Relaxed structures from a DFT study of the aqueous equilibrium [Cu(NO3)(H2O)3] ⇌ [Cu(NO3)(OH)(H2O)]⁻ + H2O + H⁺; ligand, in any protonation state: nitrate

They can include metastable forms and fragments. Learned potentials proposed many of the starting structures.

A dissolved species (1 Cu, 4 H, 1 N and 5 O atoms, singlet), relaxed in B3LYP-D4 in a continuum of water:
11
pbc="F F F"
Cu 0.671 0.275 -0.237
O 0.685 -1.643 0.211
N -0.324 -2.309 0.63
O -1.42 -1.745 0.796
O -0.173 -3.512 0.862
O 1.593 1.873 -0.985
O -1.346 1.007 0.28
H 2.563 1.882 -0.925
H 1.302 2.726 -0.62
H -1.849 1.328 -0.485
H -1.701 0.117 0.474

A dissolved species (1 Cu, 2 H, 1 N and 4 O atoms, singlet), relaxed in B3LYP-D4 in a continuum of water:
8
pbc="F F F"
Cu -0.312 0.225 0.556
O 1.268 -0.645 -1.622
N 1.275 0.591 -1.657
O 0.619 1.247 -0.756
O 1.879 1.237 -2.513
O -1.231 -0.705 1.961
H -1.424 -1.641 1.782
H -2.073 -0.311 2.25

A dissolved species (1 Cu, 4 H, 1 N and 5 O atoms, singlet), relaxed in B3LYP-D4 in a continuum of water:
11
pbc="F F F"
Cu -0.267 -0.289 0.674
O 0.368 -1.657 -0.593
N 1.012 -1.418 -1.673
O 1.296 -0.248 -1.986
O 1.336 -2.375 -2.382
O -1.148 0.194 2.391
O 0.387 1.654 -0.148
H 0.756 1.263 -0.966
H -1.553 1.078 2.406
H -0.353 2.211 -0.437
H -1.834 -0.413 2.716

A dissolved species (1 Cu, 4 H, 1 N and 5 O atoms, singlet), relaxed in B3LYP-D4 in a continuum of water:
11
pbc="F F F"
Cu -0.116 0.353 0.522
O 2.045 -0.26 -1.221
N 1.786 0.936 -1.428
O 0.871 1.505 -0.734
O 2.382 1.605 -2.28
O -0.648 -0.295 2.33
O -1.509 -0.893 -0.671
H -1.591 -0.512 2.426
H -1.281 -0.902 -1.614
H -0.439 0.29 3.077
H -1.499 -1.827 -0.407

A dissolved species (1 Cu, 4 H, 1 N and 5 O atoms, singlet), relaxed in B3LYP-D4 in a continuum of water:
11
pbc="F F F"
Cu -0.841 0.399 0.599
O 0.746 -1.153 -0.138
N 1.408 -1.066 -1.205
O 2.464 -1.705 -1.337
O 0.996 -0.33 -2.14
O -0.982 -0.137 2.47
O -1.048 1.126 -1.205
H -0.149 -0.427 2.88
H -0.925 2.084 -1.295
H -1.36 0.519 3.079
H -0.309 0.69 -1.708

A dissolved species (1 Cu, 6 H, 1 N and 6 O atoms, singlet), relaxed in B3LYP-D4 in a continuum of water:
14
pbc="F F F"
Cu 0.337 0.226 0.342
O -1.518 -1.163 -1.928
N -1.552 -1.868 -0.892
O -0.879 -1.534 0.124
O -2.244 -2.898 -0.854
O -0.121 1.111 2.203
O -0.04 1.119 -1.569
O 2.402 -0.368 0.443
H -0.645 0.405 -1.877
H 2.912 -0.111 -0.342
H 0.121 2.049 2.257
H -0.588 1.918 -1.515
H -1.068 1.086 2.418
H 2.883 0.025 1.189

A dissolved species with 12 outer waters (1 Cu, 30 H, 1 N and 18 O atoms, singlet), relaxed in B3LYP-D4 in a continuum of water:
50
pbc="F F F"
Cu 0.702 0.26 0.153
O 0.802 -2.586 -0.864
N 0.294 -2.605 0.27
O 0.113 -1.51 0.896
O -0.047 -3.666 0.817
O 0.516 1.466 2.138
O 0.344 1.9 -1.052
O 2.92 0.467 0.041
H 0.508 1.666 -2
H 3.039 1.4 0.304
H 1.012 2.262 1.861
H -0.594 2.21 -0.98
H -0.437 1.715 2.185
H 3.295 -0.092 0.773
O -2.202 1.823 2.011
H -2.462 0.88 1.847
H -2.769 2.144 2.728
O -2.229 2.587 -0.609
H -2.61 3.453 -0.819
H -2.308 2.472 0.37
O -3.014 -3.549 0.923
H -3.028 -2.583 1.107
H -2.071 -3.778 1.011
O 1.653 -0.435 3.724
H 1.934 -0.04 4.563
H 1.225 0.3 3.22
O 0.971 0.924 -3.487
H 1.055 1.415 -4.318
H 1.875 0.569 -3.272
O -0.81 -1.103 -2.799
H -0.255 -1.604 -2.173
H -0.219 -0.387 -3.124
O 3.291 -0.13 -2.599
H 4.116 0.272 -2.909
H 3.241 0.089 -1.635
O -2.916 -0.034 -1.362
H -2.725 0.92 -1.242
H -2.153 -0.392 -1.879
O 3.672 -1.162 2.04
H 4.527 -0.989 2.46
H 2.991 -0.922 2.72
O -2.628 -0.767 1.237
H -2.756 -0.54 0.276
H -1.686 -1.019 1.288
O 2.152 3.175 0.596
H 2.386 4.109 0.492
H 1.526 2.964 -0.133
O -3.383 -3.533 -1.837
H -3.266 -3.576 -0.858
H -3.591 -4.442 -2.098

A dissolved species with 12 outer waters (1 Cu, 26 H, 1 N and 16 O atoms, singlet), relaxed in B3LYP-D4 in a continuum of water:
44
pbc="F F F"
Cu 1.159 1.971 0.345
O 3.319 0.845 -1.22
N 3.625 2.016 -0.926
O 2.788 2.738 -0.272
O 4.702 2.513 -1.243
O -0.404 1.25 1.109
H -0.62 0.306 0.845
H -1.269 1.759 1.168
O 0.744 -2.332 -2.442
H 1.151 -2.292 -1.555
H -0.219 -2.231 -2.278
O -3.764 0.451 2.974
H -3.096 -0.275 3.035
H -3.901 0.745 3.887
O -1.914 -1.573 -1.905
H -1.881 -0.601 -2.097
H -2.813 -1.87 -2.109
O -2.718 2.432 1.43
H -3.253 2.499 0.624
H -3.16 1.735 1.984
O -1.824 -1.504 3.037
H -2.038 -2.405 3.324
H -1.468 -1.583 2.116
O -0.76 -1.3 0.559
H -1.252 -1.48 -0.277
H 0.194 -1.457 0.352
O 0.354 0.149 3.658
H 0.163 0.701 2.873
H -0.385 -0.498 3.647
O 1.94 -1.521 0.079
H 2.315 -0.706 -0.298
H 2.2 -1.499 1.036
O 2.507 -1.293 2.732
H 1.736 -0.797 3.11
H 2.54 -2.126 3.225
O -1.397 1.084 -2.224
H -1.342 1.4 -1.308
H -0.458 0.911 -2.485
O 1.123 0.333 -3.028
H 1.027 -0.644 -2.89
H 1.837 0.593 -2.416
O 1.802 1.042 -5.616
H 1.161 1.724 -5.865
H 1.551 0.79 -4.696

A dissolved species (1 Cu, 1 H, 1 N and 4 O atoms, charge -1, singlet), relaxed in B3LYP-D4 in a continuum of water:
7
pbc="F F F"
Cu -0.557 -0.044 0.836
O 0.148 0.919 -0.655
N 0.922 0.321 -1.494
O 1.201 -0.872 -1.319
O 1.355 0.975 -2.447
O -1.252 -0.947 2.281
H -1.817 -0.353 2.797

A dissolved species with 12 outer waters (1 Cu, 25 H, 1 N and 16 O atoms, charge -1, singlet), relaxed in B3LYP-D4 in a continuum of water:
43
pbc="F F F"
Cu -1.528 0.368 1.017
O 0.109 1.494 1.256
N 0.62 1.649 2.418
O 0.105 1.086 3.395
O 1.632 2.357 2.526
O -3.143 -0.499 1.608
H -3.44 -0.162 2.465
O 3.664 0.785 1.141
H 3.781 1.07 0.202
H 3.085 1.458 1.542
O 1.087 -1.77 -1.311
H 1.573 -1.167 -1.915
H 1.569 -1.727 -0.445
O 0.923 3.347 -0.718
H 0.696 2.746 0.022
H 0.398 4.146 -0.556
O 2.195 0.185 -2.99
H 1.38 0.762 -2.989
H 2.401 0.013 -3.921
O 4.026 1.549 -1.475
H 4.916 1.312 -1.774
H 3.413 1.047 -2.068
O -1.962 -2.84 1.929
H -2.469 -3.38 2.553
H -2.478 -1.979 1.837
O -1.122 -0.241 -1.07
H -0.341 -0.857 -1.122
H -1.889 -0.74 -1.448
O 2.347 -1.66 1.102
H 2.778 -0.775 1.165
H 1.646 -1.677 1.795
O -5.038 -0.967 -0.099
H -5.505 -0.137 -0.278
H -4.336 -0.736 0.599
O -3.275 -1.597 -2.056
H -3.987 -1.362 -1.402
H -3.577 -1.239 -2.904
O 0.354 -1.821 3.028
H 0.13 -0.897 3.238
H -0.476 -2.204 2.647
O -0.03 1.681 -2.717
H -0.52 1.028 -2.159
H 0.285 2.354 -2.069

A dissolved species (1 Cu, 6 H, 1 N and 6 O atoms, singlet), relaxed in B3LYP-D4 in a continuum of water:
14
pbc="F F F"
Cu -0.396 0.236 -0.278
O 0.29 0.034 1.727
N 1.25 -0.682 2.129
O 1.889 -1.391 1.317
O 1.551 -0.675 3.334
O -2.438 -0.33 -0.546
O 0.987 -1.089 -1.261
O -0.388 2.305 -0.807
H -0.895 2.498 -1.612
H -2.912 -0.473 0.289
H 1.487 -1.3 -0.44
H 0.498 2.662 -0.981
H -2.54 -1.164 -1.033
H 1.615 -0.63 -1.839

A dissolved species (1 Cu, 2 H, 1 N and 4 O atoms, singlet), relaxed in B3LYP-D4 in a continuum of water:
8
pbc="F F F"
Cu 0.321 -0.302 -0.566
O -0.756 0.878 1.789
N 0.376 0.473 2.077
O 1.087 -0.106 1.165
O 0.868 0.594 3.199
O -0.302 -0.591 -2.359
H -1.087 -1.16 -2.439
H -0.507 0.214 -2.866

A dissolved species (1 Cu, 4 H, 1 N and 5 O atoms, singlet), relaxed in B3LYP-D4 in a continuum of water:
11
pbc="F F F"
Cu -0.663 -0.216 -0.034
O -0.06 -0.434 -1.893
N 0.874 0.349 -2.289
O 1.293 1.228 -1.52
O 1.324 0.199 -3.432
O 0.887 -1.019 1.324
O -2.032 0.158 1.369
H 1.777 -0.997 0.938
H -1.667 0.421 2.231
H -2.698 0.832 1.153
H 0.965 -0.52 2.153

A dissolved species (1 Cu, 6 H, 1 N and 6 O atoms, singlet), relaxed in B3LYP-D4 in a continuum of water:
14
pbc="F F F"
Cu -0.127 -0.389 0.416
O -0.382 1.439 -0.838
N 0.529 2.147 -1.344
O 1.733 1.813 -1.211
O 0.233 3.175 -1.976
O -1.668 -0.273 1.8
O -0.783 -1.928 -1.013
O 1.956 -0.39 0.377
H 2.077 0.424 -0.168
H -2.151 -1.108 1.917
H -1.393 -0.017 2.695
H -0.67 -2.827 -0.665
H -1.728 -1.865 -1.224
H 2.373 -0.2 1.232

A dissolved species (1 Cu, 4 H, 1 N and 5 O atoms, singlet), relaxed in B3LYP-D4 in a continuum of water:
11
pbc="F F F"
Cu 0.283 -0.559 0.078
O 1.703 0.797 -0.078
N 1.468 1.931 0.469
O 0.418 2.085 1.113
O 2.303 2.834 0.337
O -1.319 -0.011 -1.354
O -0.516 -2.254 0.758
H -2.209 -0.08 -0.971
H 0.091 -2.865 1.207
H -0.972 -2.79 0.087
H -1.248 0.912 -1.646

A dissolved species with 12 outer waters (1 Cu, 30 H, 1 N and 18 O atoms, singlet), relaxed in B3LYP-D4 in a continuum of water:
50
pbc="F F F"
Cu 0.17 -1.575 0.232
O 1.055 -2.104 1.994
N 2.316 -2.209 2.137
O 3.054 -2.171 1.133
O 2.777 -2.357 3.277
O -1.948 -1.279 0.026
O 0.683 -2.864 -1.479
O 0.6 0.403 -0.556
H 0.201 0.355 -1.46
H -2.415 -1.601 0.84
H 1.153 -3.682 -1.259
H 1.58 0.372 -0.683
H -2.217 -1.828 -0.741
H 1.289 -2.343 -2.073
O -0.74 -0.5 3.485
H -0.564 0.286 2.911
H -0.049 -1.132 3.207
O -1.816 -2.397 -2.477
H -2.245 -3.013 -3.089
H -0.952 -2.804 -2.232
O 3.28 -0.006 -0.744
H 3.665 0.786 -0.288
H 3.266 -0.719 -0.076
O -0.091 1.605 1.813
H -0.857 2.211 1.663
H 0.098 1.208 0.93
O 4.196 2.183 0.591
H 4.206 2.971 0.028
H 3.514 2.37 1.287
O -2.345 3.078 1.284
H -2.679 2.423 0.622
H -2.173 3.886 0.777
O 2.345 2.562 2.567
H 2.256 3.487 2.842
H 1.431 2.278 2.306
O -2.889 -1.859 2.474
H -2.166 -1.329 2.902
H -3.712 -1.403 2.706
O -3.124 1.142 -0.5
H -2.678 0.277 -0.305
H -4.074 0.95 -0.476
O -0.469 0.033 -3.052
H -1.028 -0.768 -2.952
H -1.101 0.788 -3.13
O 2.109 -1.179 -3.045
H 2.618 -0.698 -2.359
H 1.319 -0.623 -3.201
O -2.312 2.065 -2.963
H -1.902 2.933 -2.829
H -2.635 1.792 -2.069

A dissolved species with 12 outer waters (1 Cu, 28 H, 1 N and 17 O atoms, singlet), relaxed in B3LYP-D4 in a continuum of water:
47
pbc="F F F"
Cu -0.62 0.614 -0.325
O -1.586 0.397 -2.037
N -1.442 1.174 -3.042
O -0.713 2.182 -2.937
O -2.029 0.902 -4.09
O 1.224 0.485 0.541
O -1.769 0.793 1.482
H 1.714 1.327 0.344
H -1.097 0.771 2.201
H -2.127 1.722 1.462
H 1.091 0.445 1.52
O 2.24 2.816 -0.275
H 2.344 2.563 -1.235
H 3.075 3.225 -0.003
O 0.903 -3.757 1.084
H 0.592 -3.241 1.859
H 1.308 -3.1 0.476
O -0.331 -2.332 3.174
H -0.472 -2.804 4.008
H -1.228 -2.216 2.773
O 1.802 -1.864 -0.847
H 0.962 -1.996 -1.356
H 1.649 -1.049 -0.319
O -2.643 -1.783 1.786
H -3.521 -1.876 2.187
H -2.505 -0.815 1.651
O -0.548 -2.319 -2.211
H -0.997 -1.459 -2.302
H -1.036 -2.784 -1.486
O -1.643 -3.64 -0.075
H -2.067 -2.985 0.521
H -0.76 -3.796 0.335
O 3.119 -0.599 -2.917
H 2.723 -1.101 -2.162
H 4.077 -0.649 -2.78
O -0.393 3.799 -0.568
H 0.531 3.557 -0.339
H -0.575 3.29 -1.382
O 0.397 0.274 3.109
H 0.206 -0.682 3.284
H 0.76 0.645 3.926
O -2.485 3.354 1.133
H -1.703 3.568 0.562
H -2.409 3.937 1.903
O 2.211 1.996 -2.826
H 1.244 1.953 -2.943
H 2.524 1.058 -2.862

A dissolved species with 12 outer waters (1 Cu, 25 H, 1 N and 16 O atoms, charge -1, singlet), relaxed in B3LYP-D4 in a continuum of water:
43
pbc="F F F"
Cu 1.915 -1.635 -0.304
O 2.584 -0.094 -1.201
N 2.864 1.013 -0.603
O 3.196 1.973 -1.293
O 2.795 1.072 0.635
O 1.172 -3.175 0.425
H 1.737 -3.947 0.275
O -1.279 0.622 1.088
H -0.488 0.386 1.631
H -1.254 0.04 0.292
O 0.028 2.863 -2.589
H -0.654 3.19 -3.193
H 0.138 1.904 -2.818
O 3.108 -3.409 4.417
H 2.296 -3.187 3.9
H 3.167 -4.375 4.375
O 0.395 0.205 -3.073
H -0.255 -0.202 -2.444
H 1.254 0.091 -2.628
O -3.828 0.36 -1.893
H -3.959 0.448 -2.849
H -3.75 1.289 -1.559
O -3.6 2.897 -0.845
H -2.668 3.047 -0.549
H -3.778 3.601 -1.487
O -0.961 3.062 -0.026
H -1.032 2.151 0.368
H -0.58 2.939 -0.93
O -1.402 -0.775 -1.279
H -1.443 -1.751 -1.121
H -2.307 -0.47 -1.532
O 0.89 -2.664 2.966
H 0.976 -2.924 1.992
H 0.036 -3.013 3.263
O 0.927 0.074 2.635
H 0.934 -0.902 2.784
H 1.64 0.247 1.996
O -1.251 -3.431 -0.644
H -1.189 -4.022 -1.409
H -0.323 -3.397 -0.261
O 1.419 3.611 1.392
H 0.581 3.466 0.898
H 1.95 2.819 1.196
